Relaxed surfaces of Hf3SiC2 (P63/mmc)

Miller indices refer to the conventional cell with roughly a = 3.3 Å, c = 18.6 Å. A slab's termination, or an adsorbate's site, needn't be the most stable one. Unless it was free, the lattice is the bulk crystal's, which may come from another functional.

A (0001) slab (8 C, 12 Hf and 4 Si atoms), relaxed in r2SCAN with the first 14 atoms held:
24
Lattice="3.2935 0 0 0 5.7045 0 0 0 31.4766" pbc="T T F"
C 1.647 0.951 10.761
C 0 3.803 10.761
Hf 0 0 12.135
Hf 1.647 2.852 12.135
C 0 1.901 13.509
C 1.647 4.754 13.509
Hf 1.647 0.951 14.706
Hf 0 3.803 14.706
Si 0 0 16.77
Si 1.647 2.852 16.77
Hf 1.647 0.951 18.834
Hf 0 3.803 18.834
C 0 1.901 20.031
C 1.647 4.754 20.031
Si 0 4.477 7.345
Si 1.647 2.839 7.479
Hf 0 1.951 9.533
Hf 1.647 4.742 9.606
Hf 0 0 21.396
Hf 1.647 2.852 21.397
C 1.647 0.951 22.801
C 0 3.803 22.801
Hf 0 1.901 23.953
Hf 1.647 4.754 23.952

A (0001) slab (8 C, 12 Hf and 4 Si atoms), relaxed in r2SCAN with the first 18 atoms held:
24
Lattice="3.2935 0 0 0 5.7045 0 0 0 31.4766" pbc="T T F"
Hf 0 1.901 6.273
Hf 1.647 4.754 6.274
C 1.647 0.951 7.425
C 0 3.803 7.426
Hf 0 0 8.83
Hf 1.647 2.852 8.83
C 0 1.901 10.195
C 1.647 4.754 10.195
Hf 1.647 0.951 11.393
Hf 0 3.803 11.393
Si 0 0 13.456
Si 1.647 2.852 13.456
Hf 1.647 0.951 15.52
Hf 0 3.803 15.52
C 0 1.901 16.718
C 1.647 4.754 16.718
Hf 0 0 18.092
Hf 1.647 2.852 18.092
C 0 3.793 19.428
C 1.647 0.957 19.513
Hf 1.647 4.734 20.607
Hf 0 1.955 20.708
Si 1.647 2.874 22.758
Si 0 4.519 22.862

A (0001) slab with CO added as an adsorbate (17 C, 24 Hf, 1 O and 8 Si atoms), relaxed in r2SCAN with the first 36 atoms held:
50
Lattice="3.2935 5.7045 0 -3.2935 5.7045 0 0 0 31.4766" pbc="T T F"
Si 0 4.477 6.095
Si 0 10.182 6.095
Si -1.647 8.544 6.229
Si 1.647 8.544 6.229
Hf 0 1.951 8.283
Hf 0 7.655 8.283
Hf -1.647 4.742 8.356
Hf 1.647 4.742 8.356
C 0 3.803 9.511
C -1.647 6.655 9.511
C 1.647 6.655 9.511
C 0 9.507 9.511
Hf 0 0 10.885
Hf -1.647 2.852 10.885
Hf 1.647 2.852 10.885
Hf 0 5.704 10.885
C 0 1.901 12.259
C -1.647 4.754 12.259
C 1.647 4.754 12.259
C 0 7.606 12.259
Hf 0 3.803 13.456
Hf -1.647 6.655 13.456
Hf 1.647 6.655 13.456
Hf 0 9.507 13.456
Si 0 0 15.52
Si -1.647 2.852 15.52
Si 1.647 2.852 15.52
Si 0 5.704 15.52
Hf 0 3.803 17.584
Hf -1.647 6.655 17.584
Hf 1.647 6.655 17.584
Hf 0 9.507 17.584
C 0 1.901 18.781
C -1.647 4.754 18.781
C 1.647 4.754 18.781
C 0 7.606 18.781
Hf -0.008 5.709 20.133
Hf -1.636 8.569 20.165
Hf 1.643 8.559 20.165
Hf -0.005 11.394 20.166
C -0.002 3.776 21.53
C -1.659 6.663 21.505
C 1.669 6.671 21.529
C 0.006 9.503 21.565
Hf 0.038 1.879 22.705
Hf -1.61 4.76 22.737
Hf 0.013 7.571 22.736
Hf 1.545 4.813 22.752
C 0.035 5.685 23.973
O -1.079 6.329 24.338

A (0001) slab with CO added as an adsorbate (17 C, 24 Hf, 1 O and 8 Si atoms), relaxed in r2SCAN with the first 36 atoms held:
50
Lattice="3.2935 5.7045 0 -3.2935 5.7045 0 0 0 31.4766" pbc="T T F"
Si 0 4.477 6.095
Si 0 10.182 6.095
Si -1.647 8.544 6.229
Si 1.647 8.544 6.229
Hf 0 1.951 8.283
Hf 0 7.655 8.283
Hf -1.647 4.742 8.356
Hf 1.647 4.742 8.356
C 0 3.803 9.511
C -1.647 6.655 9.511
C 1.647 6.655 9.511
C 0 9.507 9.511
Hf 0 0 10.885
Hf -1.647 2.852 10.885
Hf 1.647 2.852 10.885
Hf 0 5.704 10.885
C 0 1.901 12.259
C -1.647 4.754 12.259
C 1.647 4.754 12.259
C 0 7.606 12.259
Hf 0 3.803 13.456
Hf -1.647 6.655 13.456
Hf 1.647 6.655 13.456
Hf 0 9.507 13.456
Si 0 0 15.52
Si -1.647 2.852 15.52
Si 1.647 2.852 15.52
Si 0 5.704 15.52
Hf 0 3.803 17.584
Hf -1.647 6.655 17.584
Hf 1.647 6.655 17.584
Hf 0 9.507 17.584
C 0 1.901 18.781
C -1.647 4.754 18.781
C 1.647 4.754 18.781
C 0 7.606 18.781
Hf -3.283 5.71 20.146
Hf -0.002 5.71 20.147
Hf -1.643 8.553 20.146
Hf 1.641 8.554 20.177
C -1.665 6.646 21.434
C 0.029 3.82 21.553
C 1.649 6.632 21.577
C -0.02 9.521 21.577
Hf 0.015 1.898 22.723
Hf -1.644 4.77 22.723
Hf 1.668 4.767 22.668
Hf -0.111 7.543 22.779
C -1.58 6.694 24.06
O -2.745 6.022 24.211
